Relaxed crystal structures

Rb2Ge2O3 (I213), relaxed in r2SCAN+rVV10:
{"group": "I2_13", "cell": {"a": 8.216}, "sites": [["Rb", "8a", -0.0107, -0.0107, -0.0107], ["Ge", "8a", 0.2256, 0.2256, 0.2256], ["O", "12b", 0.241, 0, 0.25]]}

K2Ge2O3 (I213), relaxed in r2SCAN+rVV10:
{"group": "I2_13", "cell": {"a": 7.949}, "sites": [["K", "8a", -0.0038, -0.0038, -0.0038], ["Ge", "8a", 0.2335, 0.2335, 0.2335], ["O", "12b", 0.2553, 0, 0.25]]}

K2Ge2O3 (R-3m), relaxed in r2SCAN+rVV10:
{"group": "R-3m", "cell": {"a": 5.614, "c": 13.833}, "sites": [["K", "3a", 0, 0, 0], ["K", "3b", 0, 0, 0.5], ["Ge", "6c", 0, 0, 0.266], ["O", "9e", 0.5, 0, 0]]}

Rb2Ge2O3 (R-3m), relaxed in r2SCAN+rVV10:
{"group": "R-3m", "cell": {"a": 5.719, "c": 14.844}, "sites": [["Rb", "3a", 0, 0, 0], ["Rb", "3b", 0, 0, 0.5], ["Ge", "6c", 0, 0, 0.2723], ["O", "9e", 0.5, 0, 0]]}

Cs2Ge2O3 (I213), relaxed in r2SCAN+rVV10:
{"group": "I2_13", "cell": {"a": 8.53}, "sites": [["Cs", "8a", -0.0183, -0.0183, -0.0183], ["Ge", "8a", 0.2168, 0.2168, 0.2168], ["O", "12b", 0.2229, 0, 0.25]]}
